Relaxed structures from a DFT study of N on O's site in amorphous In-Ga-Zn oxide (In:Ga:Zn = 3:1:1)

They can include metastable forms and reference structures, such as a clean host or a free molecule. Learned potentials proposed many of the starting structures, and made any amorphous part.

A periodic cell (Ga14In42NO97Zn14, charge +1), relaxed in r2SCAN:
168
Lattice="12.9744 0 0 0 12.9744 0 0 0 12.9744" pbc="T T T"
Ga 11.89 4.127 0.015
Ga 10.639 7.989 0.001
O 2.914 7.839 0.236
O 1.54 0.634 0.261
O 4.548 0.417 0.481
In 3.157 1.93 0.459
O 9.965 4.218 0.526
O 2.157 3.905 0.624
O 7.92 1.659 0.702
O 11.77 2.336 0.681
O 5.087 3.267 0.736
In 10.425 11.689 0.797
In 1.599 6.174 0.871
Zn 5.212 5.348 1.032
O 5.936 7.498 1.04
O 12.723 5.275 1.105
O 12.386 10.686 1.174
In 9.825 2.185 1.349
In 6.346 9.77 1.405
In 0.994 12.037 1.388
Zn 9.047 5.541 1.537
O 2.463 10.651 1.543
O 7.035 5.115 1.73
O 11.105 7.945 1.764
In 6.911 3.022 1.883
Zn 4.057 7.695 1.867
O 3.523 5.868 1.997
O 9.284 10.494 2.07
O 10.203 0.24 2.272
O 6.592 11.679 2.313
In 5.095 0.101 2.372
Zn 11.854 6.284 2.45
O 3.25 1.881 2.588
In 12.723 9.053 2.591
In 3.026 3.955 2.666
O 0.799 7.17 2.689
O 4.504 9.335 2.676
Zn 6.956 6.864 2.868
O 8.852 3.131 2.958
O 8.954 6.691 3.044
O 0.487 0.042 3.135
O 7.165 8.9 3.158
In 8.46 12.05 3.223
O 6.098 1.663 3.272
Ga 3.12 10.43 3.325
In 9.308 8.898 3.504
Zn 11.589 0.317 3.635
O 3.585 12.252 3.611
O 11.32 5.192 3.908
O 1.27 10.017 3.85
N 1.375 4.13 4.012
In 2.117 0.943 4.052
O 4.556 4.073 4.208
O 11.365 8.88 4.177
Zn 1.401 6.164 4.338
Zn 5.474 8.831 4.368
In 12.418 3.634 4.634
O 5.987 6.885 4.608
O 8.511 0.494 4.742
Ga 5.236 2.447 4.66
O 11.305 1.89 4.824
O 3.072 7.045 4.836
O 8.973 10.667 4.819
O 11.656 11.776 4.843
In 9.175 2.461 4.875
In 9.691 5.958 4.886
O 1.669 2.916 4.968
Ga 0.383 11.202 5.017
O 3.741 9.956 5.141
O 3.882 1.416 5.424
In 4.458 5.696 5.513
O 9.002 7.846 5.498
Zn 4.288 12.427 5.454
O 1.501 12.526 5.646
O 8.65 4.383 5.733
In 2.126 8.624 5.797
O 0.533 7.058 5.947
Zn 7.442 10.562 5.912
O 6.548 2.518 5.961
O 6.041 11.952 5.979
In 11.686 8.247 6.06
O 6.238 9.117 6.307
In 7.225 7.289 6.379
O 0.438 9.855 6.376
In 10.3 11.421 6.368
In 7.427 0.55 6.528
O 12.395 3.642 6.736
O 10.951 6.356 6.659
In 2.848 2.643 6.818
Ga 7.187 4.054 6.771
O 9.374 1.848 7.021
O 3.228 4.649 7.014
O 6.048 5.52 6.97
Zn 12.799 5.553 7.028
In 11.629 1.683 7.082
In 4.691 10.238 7.149
O 8.433 11.712 7.291
O 3.673 12.147 7.375
Ga 1.861 12.633 7.443
O 10.892 9.634 7.467
O 3.143 8.938 7.609
O 11.591 12.614 7.666
O 1.494 1.423 7.777
O 7.996 6.824 8.292
In 12.819 10.153 8.38
O 6.598 0.832 8.461
In 10.014 6.304 8.505
O 4.095 1.93 8.611
O 7.319 3.581 8.553
Ga 3.23 4.919 8.845
O 1.377 11.492 8.801
O 12.68 5.684 8.921
O 5.688 10.765 8.972
In 4.803 12.852 9.034
In 9.179 2.436 9.078
O 11.439 1.995 9.211
Ga 5.777 2.646 9.16
Ga 2.511 8.389 9.195
In 7.702 11.907 9.223
O 10.023 4.414 9.296
Zn 10.076 9.394 9.335
In 6.522 5.797 9.379
O 3.195 6.666 9.356
O 0.711 8.533 9.432
O 4.923 4.416 9.518
O 1.875 3.917 9.609
Zn 2.269 1.972 9.699
In 12.18 3.886 9.748
O 9.161 0.327 9.815
O 10.72 7.684 9.839
In 11.217 12.866 9.831
O 11.563 10.742 9.945
O 8.458 10.137 10.036
O 0.851 0.733 10.425
Ga 1.778 12.136 10.522
In 12.659 6.947 10.57
O 5.821 7.541 10.645
O 3.566 12.453 10.626
O 3.459 9.04 10.68
In 5.66 9.628 10.752
O 6.498 12.475 10.901
O 6.129 2.358 10.961
O 9.115 2.613 11.172
O 7.517 5.442 11.168
O 11.468 5.2 11.444
In 3.715 6.93 11.396
O 3.284 2.756 11.467
In 9.382 4.682 11.462
O 0.177 3.283 11.604
Ga 1.892 4.084 11.633
In 7.85 0.992 11.706
O 1.649 5.953 11.676
Ga 5.016 3.548 11.794
Ga 8.627 10.441 11.85
O 1.311 10.926 11.828
In 12.307 10.258 11.87
Zn 4.968 12.3 12.046
O 11.659 12.514 12.034
O 4.776 5.351 12.115
In 12.855 1.278 12.236
O 12.39 8.158 12.241
In 7.173 7.15 12.329
O 7.278 9.335 12.423
O 10.261 9.759 12.428
O 8.774 12.12 12.52
O 4.924 10.396 12.633
In 2.91 9.845 12.651
O 9.216 6.84 12.835

A periodic cell (Ga14In42NO97Zn14, charge +1), relaxed in HSE06:
168
Lattice="12.9744 0 0 0 12.9744 0 0 0 12.9744" pbc="T T T"
Ga 11.887 4.133 0.009
Ga 10.642 8.029 0.005
O 2.913 7.842 0.243
O 1.494 0.631 0.3
O 4.502 0.393 0.494
In 3.119 1.907 0.488
O 9.961 4.235 0.522
O 11.738 2.335 0.63
O 2.158 3.875 0.649
O 7.935 1.699 0.676
O 5.096 3.253 0.764
In 10.426 11.688 0.811
In 1.611 6.157 0.883
Zn 5.221 5.337 1.03
O 5.949 7.505 1.036
O 12.736 5.264 1.098
O 12.388 10.7 1.17
In 9.826 2.19 1.35
In 6.329 9.774 1.407
In 0.988 12.038 1.437
Zn 9.026 5.574 1.512
O 2.461 10.666 1.537
O 7.036 5.109 1.747
O 11.163 7.943 1.738
In 6.92 3.021 1.885
Zn 4.064 7.686 1.854
O 3.524 5.85 1.995
O 9.325 10.499 2.113
O 10.208 0.242 2.268
O 6.609 11.684 2.295
In 5.102 0.087 2.363
Zn 11.88 6.281 2.448
O 3.235 1.88 2.603
In 12.713 9.052 2.61
In 2.999 3.947 2.678
O 0.809 7.167 2.694
O 4.492 9.338 2.67
Zn 6.964 6.877 2.868
O 8.847 3.105 2.953
O 8.965 6.712 3.043
O 0.492 0.069 3.157
O 6.086 1.656 3.247
O 7.159 8.92 3.151
In 8.466 12.036 3.235
Ga 3.109 10.43 3.323
In 9.286 8.903 3.54
O 3.601 12.245 3.611
Zn 11.587 0.314 3.651
O 1.243 10.052 3.816
O 11.325 5.209 3.919
In 2.127 0.944 4.07
N 1.374 4.082 4.057
O 4.545 4.052 4.199
O 11.346 8.832 4.182
Zn 1.385 6.152 4.358
Zn 5.46 8.842 4.362
Ga 5.241 2.434 4.644
In 12.4 3.636 4.621
O 5.947 6.899 4.581
O 8.5 0.484 4.741
O 11.278 1.907 4.812
O 8.97 10.664 4.842
In 9.152 2.451 4.865
In 9.688 5.961 4.878
O 3.053 7.016 4.877
O 11.666 11.766 4.858
O 1.697 2.915 4.98
Ga 0.395 11.203 5.028
O 3.713 9.939 5.144
O 3.898 1.411 5.43
In 4.454 5.671 5.487
O 8.95 7.812 5.504
Zn 4.294 12.417 5.456
O 8.661 4.377 5.717
O 1.513 12.525 5.651
In 2.14 8.597 5.835
O 6.574 2.502 5.924
O 0.523 7.052 5.969
Zn 7.447 10.555 5.952
O 6.044 11.944 5.991
In 11.707 8.241 6.065
O 6.221 9.114 6.31
In 7.171 7.271 6.351
O 0.467 9.844 6.37
In 10.305 11.423 6.373
In 7.428 0.536 6.528
O 12.369 3.632 6.708
O 10.929 6.374 6.673
In 2.88 2.644 6.819
Ga 7.192 4.037 6.753
O 6.05 5.489 6.895
O 9.355 1.86 7.017
O 3.243 4.637 7.017
In 11.567 1.712 7.075
Zn 12.758 5.543 7.058
In 4.691 10.227 7.163
O 8.445 11.714 7.305
O 10.929 9.648 7.446
O 3.683 12.126 7.378
Ga 1.881 12.639 7.441
O 3.155 8.931 7.631
O 11.551 12.659 7.654
O 1.564 1.424 7.788
O 7.92 6.821 8.274
In 12.849 10.136 8.374
O 6.608 0.803 8.456
O 7.328 3.559 8.528
In 9.913 6.293 8.467
O 4.138 1.933 8.615
Ga 3.251 4.921 8.843
O 1.359 11.512 8.789
O 12.762 5.632 8.954
O 5.686 10.758 8.99
In 4.812 12.857 9.013
In 9.17 2.442 9.07
O 11.43 2.002 9.211
Ga 5.788 2.671 9.175
Ga 2.52 8.359 9.21
In 7.698 11.918 9.231
O 10.019 4.425 9.278
Zn 10.094 9.413 9.317
In 6.5 5.828 9.42
O 3.223 6.658 9.378
O 0.714 8.501 9.387
O 4.956 4.44 9.475
O 1.942 3.91 9.64
Zn 2.304 1.973 9.704
O 10.692 7.665 9.747
O 9.155 0.338 9.812
In 12.148 3.883 9.773
In 11.192 12.861 9.808
O 11.586 10.746 9.919
O 8.497 10.177 10.04
O 0.904 0.746 10.449
In 12.589 6.966 10.511
Ga 1.791 12.132 10.511
O 3.582 12.437 10.593
O 5.816 7.559 10.674
O 3.444 9.014 10.699
In 5.61 9.631 10.761
O 6.523 12.489 10.922
O 6.144 2.383 10.968
O 9.1 2.624 11.146
O 7.58 5.525 11.147
O 11.449 5.196 11.438
In 3.711 6.904 11.425
O 3.297 2.736 11.511
In 9.38 4.664 11.46
O 0.179 3.288 11.601
Ga 1.905 4.069 11.64
In 7.868 0.997 11.704
O 1.705 5.929 11.719
O 1.317 10.902 11.79
Ga 5.014 3.51 11.85
In 12.3 10.298 11.861
Ga 8.622 10.473 11.852
Zn 4.966 12.316 12.035
O 11.659 12.523 11.992
O 4.817 5.332 12.101
In 12.857 1.276 12.219
O 12.346 8.188 12.156
In 7.19 7.2 12.328
O 7.266 9.377 12.424
O 10.259 9.797 12.438
O 8.795 12.141 12.538
O 4.9 10.403 12.625
In 2.894 9.84 12.659
O 9.208 6.901 12.864

A periodic cell (Ga14In42NO97Zn14, net moment 1 μB), relaxed in r2SCAN:
168
Lattice="12.9744 0 0 0 12.9744 0 0 0 12.9744" pbc="T T T"
Ga 10.606 7.988 0.014
O 2.954 7.8 0.171
O 1.492 0.678 0.319
O 4.423 0.33 0.536
In 3.146 1.946 0.514
O 9.93 4.209 0.461
O 2.118 3.911 0.605
O 7.948 1.692 0.652
O 11.776 2.384 0.711
O 5.074 3.202 0.698
In 1.594 6.187 0.815
In 10.405 11.719 0.779
Zn 5.169 5.275 1.03
O 12.688 5.334 1.032
O 5.958 7.494 1.024
O 12.351 10.69 1.136
In 1.002 11.999 1.337
In 9.836 2.208 1.384
In 6.359 9.735 1.393
Zn 9.024 5.538 1.483
O 2.397 10.544 1.534
O 7.001 5.082 1.706
Zn 4.079 7.675 1.812
O 11.056 7.913 1.78
In 6.911 2.993 1.882
O 3.517 5.86 1.965
O 9.294 10.493 2.055
O 10.241 0.256 2.274
O 6.626 11.652 2.277
In 5.118 0.037 2.384
Zn 11.862 6.246 2.473
O 0.8 7.306 2.523
In 12.681 9.092 2.53
O 3.088 1.931 2.643
In 2.889 3.993 2.701
O 4.5 9.311 2.658
Zn 6.95 6.831 2.854
O 8.833 3.102 2.984
O 8.941 6.641 3.023
O 6 1.681 3.243
O 7.167 8.874 3.153
In 8.49 12.033 3.229
O 0.469 12.768 3.195
Ga 3.098 10.388 3.304
In 9.307 8.874 3.485
O 3.557 12.218 3.552
Zn 11.602 0.376 3.677
N 1.247 4.609 3.833
O 11.351 5.09 3.91
O 1.276 9.939 3.883
In 2.047 0.842 4.08
O 11.364 8.927 4.147
O 4.425 4.075 4.213
Zn 1.401 6.471 4.204
Zn 5.447 8.797 4.362
Ga 5.123 2.449 4.637
O 5.961 6.849 4.581
O 8.449 0.516 4.675
In 12.622 3.634 4.763
O 8.99 10.652 4.817
O 11.351 1.927 4.909
In 9.266 2.445 4.915
In 9.73 5.909 4.852
O 3.107 7.151 4.868
O 11.626 11.82 4.871
Ga 0.347 11.197 4.951
O 3.774 9.998 5.139
O 3.819 1.367 5.397
O 1.108 2.151 5.406
Zn 4.231 12.346 5.428
In 4.398 5.691 5.522
O 9.017 7.803 5.458
O 8.605 4.394 5.702
O 1.61 12.312 5.686
In 2.107 8.725 5.813
O 0.529 7.165 5.906
Zn 7.446 10.559 5.885
O 6.022 11.932 5.923
O 6.361 2.532 5.986
In 11.643 8.302 6.041
In 7.228 7.239 6.322
O 6.261 9.089 6.287
O 0.366 9.88 6.379
In 10.287 11.494 6.392
In 7.34 0.581 6.472
O 10.981 6.381 6.63
Ga 7.158 4.007 6.74
In 2.727 2.513 6.804
O 12.508 3.749 6.901
O 6.007 5.503 6.948
In 12.393 1.593 7.045
O 9.028 1.855 6.964
O 3.133 4.541 6.966
Zn 12.873 5.674 7.015
In 4.741 10.213 7.16
O 8.405 11.731 7.26
O 3.73 12.111 7.41
O 10.827 9.665 7.464
Ga 1.913 12.451 7.474
O 3.136 8.977 7.617
O 11.752 12.575 7.652
O 1.473 1.227 7.914
O 7.981 6.805 8.247
In 12.764 10.183 8.37
O 6.554 0.822 8.457
O 7.274 3.618 8.548
In 10.001 6.311 8.451
O 4.043 1.9 8.607
Ga 3.16 4.869 8.796
In 9.26 2.413 8.94
O 12.734 5.755 8.91
O 1.432 11.372 8.87
O 11.516 1.992 9.038
O 5.7 10.757 8.989
Ga 5.752 2.628 9.115
In 4.802 12.839 9.082
O 10.054 4.408 9.21
Ga 2.468 8.387 9.177
In 7.711 11.937 9.201
In 6.51 5.732 9.314
O 3.137 6.638 9.285
Zn 10.036 9.404 9.318
O 0.673 8.559 9.436
O 4.853 4.396 9.496
O 1.819 3.847 9.582
In 12.229 3.899 9.605
O 9.22 0.308 9.761
Zn 2.296 1.906 9.773
O 10.677 7.689 9.806
In 11.293 12.912 9.787
O 8.426 10.15 10.022
O 11.534 10.765 9.951
O 0.77 0.673 10.457
In 12.608 6.968 10.56
O 5.802 7.508 10.605
Ga 1.76 12.112 10.557
O 3.448 9.016 10.651
In 5.662 9.597 10.743
O 3.532 12.513 10.667
O 6.105 2.348 10.926
O 6.49 12.503 10.894
O 9.145 2.595 11.045
O 7.526 5.432 11.109
In 3.716 6.88 11.322
In 9.385 4.649 11.371
O 11.448 5.205 11.381
O 3.239 2.727 11.479
O 0.121 3.273 11.559
Ga 1.841 4.056 11.622
O 1.653 5.927 11.634
In 7.881 1.018 11.652
Ga 4.986 3.522 11.761
Ga 8.609 10.444 11.835
In 12.275 10.259 11.859
O 1.296 10.927 11.886
O 4.79 5.326 12.101
Zn 4.985 12.316 12.066
O 11.632 12.527 12.052
O 12.359 8.161 12.243
In 12.816 1.292 12.268
In 7.148 7.113 12.29
O 7.265 9.319 12.392
O 10.233 9.754 12.42
O 8.747 12.127 12.503
In 2.914 9.806 12.629
O 4.917 10.395 12.61
O 9.185 6.844 12.82
Ga 11.861 4.154 12.94

A periodic cell (Ga14In42NO97Zn14, net moment 1 μB), relaxed in HSE06:
168
Lattice="12.9744 0 0 0 12.9744 0 0 0 12.9744" pbc="T T T"
Ga 10.601 8.028 0.014
O 2.956 7.805 0.177
O 1.458 0.678 0.372
O 4.43 0.337 0.542
In 3.126 1.925 0.546
O 9.929 4.229 0.457
O 7.96 1.734 0.63
O 2.125 3.878 0.634
O 11.742 2.376 0.655
O 5.083 3.196 0.732
In 1.609 6.174 0.828
In 10.406 11.718 0.789
Zn 5.186 5.269 1.026
O 12.707 5.321 1.024
O 5.976 7.499 1.012
O 12.355 10.694 1.135
In 9.836 2.213 1.383
In 6.349 9.733 1.393
In 0.994 11.994 1.374
Zn 9.002 5.571 1.457
O 2.411 10.571 1.527
O 7.004 5.071 1.734
O 11.1 7.906 1.749
Zn 4.091 7.671 1.798
In 6.92 2.986 1.896
O 3.524 5.849 1.958
O 9.334 10.498 2.096
O 10.249 0.257 2.264
O 6.643 11.649 2.264
In 5.128 0.017 2.377
Zn 11.881 6.238 2.464
O 0.805 7.307 2.52
In 12.665 9.084 2.543
O 3.071 1.933 2.663
In 2.883 3.991 2.706
O 4.492 9.313 2.655
Zn 6.96 6.837 2.861
O 8.832 3.065 2.987
O 8.955 6.659 3.021
O 7.162 8.886 3.146
O 5.982 1.671 3.229
In 8.497 12.019 3.244
O 0.479 12.761 3.223
Ga 3.093 10.391 3.303
In 9.283 8.878 3.522
O 3.577 12.215 3.557
Zn 11.596 0.364 3.69
N 1.243 4.601 3.835
O 11.361 5.109 3.925
O 1.261 9.949 3.861
In 2.051 0.843 4.095
O 11.342 8.867 4.146
O 4.412 4.058 4.215
Zn 1.379 6.477 4.219
Zn 5.435 8.806 4.359
Ga 5.119 2.436 4.63
O 5.923 6.861 4.56
O 8.456 0.501 4.681
In 12.616 3.627 4.754
In 9.728 5.91 4.845
O 8.981 10.647 4.839
O 11.344 1.934 4.893
In 9.268 2.432 4.917
O 3.087 7.129 4.907
Ga 0.361 11.206 4.946
O 11.629 11.796 4.875
O 3.755 9.989 5.143
O 3.817 1.369 5.41
O 1.105 2.15 5.405
Zn 4.231 12.342 5.439
In 4.386 5.671 5.506
O 8.962 7.766 5.463
O 8.62 4.386 5.696
O 1.621 12.313 5.687
In 2.115 8.713 5.834
O 0.52 7.169 5.929
Zn 7.445 10.562 5.927
O 6.023 11.936 5.944
O 6.379 2.515 5.956
In 11.666 8.306 6.044
In 7.173 7.225 6.301
O 6.244 9.091 6.292
O 0.389 9.882 6.372
In 10.292 11.503 6.393
In 7.346 0.579 6.476
O 10.96 6.408 6.644
Ga 7.16 3.991 6.72
In 2.717 2.516 6.798
O 12.484 3.747 6.868
O 6.002 5.474 6.887
O 9.013 1.865 6.963
O 3.13 4.525 6.972
Zn 12.833 5.673 7.044
In 12.399 1.62 7.066
In 4.734 10.203 7.174
O 8.42 11.74 7.275
O 10.859 9.684 7.442
O 3.726 12.092 7.419
Ga 1.915 12.464 7.472
O 3.139 8.971 7.633
O 11.717 12.629 7.64
O 1.475 1.236 7.901
O 7.908 6.798 8.228
In 9.902 6.294 8.407
In 12.789 10.165 8.363
O 6.55 0.808 8.455
O 7.27 3.613 8.529
O 4.056 1.888 8.617
Ga 3.168 4.866 8.797
In 9.262 2.423 8.926
O 12.817 5.708 8.946
O 1.405 11.399 8.861
O 5.698 10.748 9.002
O 11.525 2.001 9.066
Ga 5.751 2.636 9.125
In 4.804 12.836 9.066
O 10.054 4.417 9.194
Ga 2.474 8.354 9.186
In 7.705 11.95 9.206
In 6.498 5.722 9.333
O 3.159 6.626 9.305
Zn 10.047 9.422 9.292
O 0.674 8.532 9.39
O 4.871 4.404 9.456
O 1.868 3.839 9.614
In 12.207 3.904 9.65
O 10.643 7.671 9.713
O 9.211 0.323 9.754
Zn 2.332 1.914 9.784
In 11.256 12.903 9.767
O 11.554 10.767 9.924
O 8.463 10.192 10.021
O 0.863 0.699 10.491
In 12.529 6.994 10.496
O 5.793 7.521 10.625
Ga 1.78 12.103 10.551
O 3.562 12.457 10.645
O 3.431 8.993 10.664
In 5.611 9.596 10.748
O 6.115 2.368 10.93
O 6.517 12.514 10.911
O 9.122 2.606 11.015
O 7.583 5.505 11.079
In 3.721 6.855 11.346
In 9.381 4.631 11.37
O 11.433 5.198 11.372
O 3.26 2.712 11.523
O 0.133 3.281 11.569
Ga 1.863 4.042 11.638
In 7.889 1.028 11.651
O 1.725 5.9 11.68
Ga 4.992 3.488 11.817
In 12.267 10.296 11.849
Ga 8.602 10.479 11.831
O 1.298 10.906 11.858
O 11.643 12.536 12.008
O 4.837 5.308 12.086
Zn 4.987 12.319 12.064
O 12.31 8.189 12.159
In 12.832 1.289 12.252
In 7.161 7.16 12.273
O 7.254 9.36 12.386
O 10.229 9.795 12.428
O 8.772 12.152 12.512
In 2.9 9.8 12.634
O 4.895 10.393 12.604
O 9.171 6.902 12.838
Ga 11.86 4.157 12.936

A periodic cell (Ga14In42O98Zn14), relaxed in r2SCAN:
168
Lattice="12.9744 0 0 0 12.9744 0 0 0 12.9744" pbc="T T T"
Ga 10.602 8.001 0.039
O 2.953 7.809 0.191
O 1.497 0.711 0.352
O 9.916 4.211 0.461
O 4.413 0.346 0.567
In 3.152 1.983 0.557
O 2.101 3.947 0.644
O 7.944 1.695 0.671
O 11.777 2.402 0.721
O 5.078 3.215 0.712
In 1.583 6.192 0.829
In 10.416 11.734 0.786
O 12.647 5.394 0.991
O 5.952 7.503 1.04
Zn 5.149 5.277 1.067
O 12.36 10.704 1.138
In 1.014 12.011 1.336
In 9.836 2.215 1.393
In 6.367 9.731 1.406
Zn 9.023 5.541 1.49
O 2.406 10.554 1.55
O 6.994 5.093 1.724
Zn 4.076 7.689 1.83
O 11.042 7.936 1.81
In 6.913 3.004 1.899
O 3.501 5.877 2.01
O 9.319 10.504 2.069
O 10.256 0.269 2.286
O 6.652 11.645 2.289
In 5.148 0.025 2.395
Zn 11.876 6.257 2.485
O 0.788 7.318 2.523
In 12.682 9.111 2.537
O 3.043 1.986 2.676
O 4.51 9.323 2.68
In 2.859 4.035 2.77
Zn 6.962 6.829 2.874
O 8.84 3.116 2.995
O 8.959 6.622 3.045
O 7.188 8.867 3.16
In 8.516 12.038 3.244
O 0.474 12.757 3.205
O 5.983 1.693 3.251
Ga 3.104 10.401 3.322
In 9.328 8.874 3.489
O 3.571 12.233 3.562
Zn 11.617 0.402 3.693
O 1.279 4.658 3.881
O 11.411 5.113 3.949
O 1.283 9.944 3.898
In 2.051 0.833 4.088
O 4.431 4.091 4.237
Zn 1.387 6.523 4.206
O 11.381 8.963 4.167
Zn 5.457 8.801 4.376
O 5.969 6.855 4.6
O 8.448 0.529 4.678
Ga 5.118 2.459 4.653
In 12.686 3.674 4.78
O 8.999 10.655 4.831
O 11.369 1.962 4.92
In 9.28 2.453 4.925
In 9.753 5.902 4.871
O 3.11 7.159 4.882
O 11.631 11.851 4.895
Ga 0.344 11.203 4.961
O 3.778 10.012 5.156
O 3.813 1.381 5.417
O 1.103 2.163 5.38
Zn 4.231 12.362 5.448
In 4.399 5.704 5.546
O 9.041 7.806 5.465
O 8.614 4.398 5.718
O 1.614 12.315 5.696
In 2.112 8.737 5.828
O 0.529 7.171 5.915
Zn 7.45 10.571 5.893
O 6.023 11.942 5.934
O 6.367 2.539 5.993
In 11.638 8.309 6.054
In 7.245 7.249 6.33
O 6.267 9.097 6.296
O 0.367 9.887 6.393
In 10.29 11.499 6.408
In 7.344 0.591 6.482
O 10.99 6.384 6.65
In 2.702 2.542 6.801
Ga 7.16 4.014 6.751
O 12.561 3.761 6.923
In 12.377 1.604 7.045
O 9.039 1.856 6.971
O 3.144 4.554 6.992
O 6.015 5.514 6.968
Zn 12.887 5.691 7.038
In 4.746 10.222 7.173
O 8.405 11.741 7.271
O 3.728 12.12 7.427
O 10.829 9.672 7.481
Ga 1.912 12.468 7.485
O 3.137 8.99 7.635
O 11.748 12.583 7.669
O 1.461 1.246 7.904
O 7.989 6.821 8.258
In 12.767 10.192 8.384
O 6.553 0.83 8.468
In 10.008 6.321 8.47
O 4.037 1.909 8.629
O 7.272 3.621 8.559
Ga 3.166 4.88 8.82
In 9.257 2.416 8.948
O 12.733 5.77 8.929
O 1.427 11.393 8.884
O 11.515 1.999 9.047
O 5.704 10.766 9.001
Ga 5.749 2.635 9.132
In 4.801 12.849 9.097
O 10.05 4.409 9.207
Ga 2.47 8.398 9.196
In 7.706 11.943 9.211
In 6.512 5.748 9.319
O 3.144 6.651 9.303
Zn 10.036 9.413 9.335
O 4.857 4.408 9.526
O 0.676 8.573 9.462
O 1.821 3.863 9.601
In 12.231 3.907 9.609
O 9.213 0.315 9.771
Zn 2.305 1.928 9.786
O 10.68 7.701 9.825
In 11.284 12.919 9.8
O 8.427 10.162 10.038
O 11.535 10.773 9.964
O 0.809 0.704 10.478
In 12.608 6.975 10.584
O 5.803 7.521 10.618
Ga 1.768 12.124 10.571
O 3.451 9.029 10.669
O 3.545 12.497 10.686
In 5.666 9.613 10.761
O 6.101 2.357 10.944
O 6.489 12.509 10.914
O 9.14 2.598 11.053
O 7.522 5.441 11.116
In 3.719 6.893 11.341
In 9.377 4.651 11.37
O 11.435 5.205 11.372
O 3.238 2.753 11.513
O 0.12 3.291 11.571
Ga 1.837 4.073 11.644
O 1.653 5.944 11.645
In 7.878 1.025 11.666
Ga 4.989 3.544 11.773
Ga 8.612 10.455 11.85
In 12.281 10.263 11.868
O 1.299 10.946 11.906
O 4.793 5.346 12.132
Zn 4.984 12.335 12.094
O 11.642 12.547 12.051
In 12.828 1.31 12.28
In 7.14 7.115 12.307
O 12.355 8.169 12.266
O 7.27 9.325 12.406
O 10.237 9.767 12.433
O 8.755 12.138 12.515
In 2.919 9.817 12.644
O 4.922 10.408 12.631
O 9.178 6.858 12.843
Ga 11.847 4.167 12.939
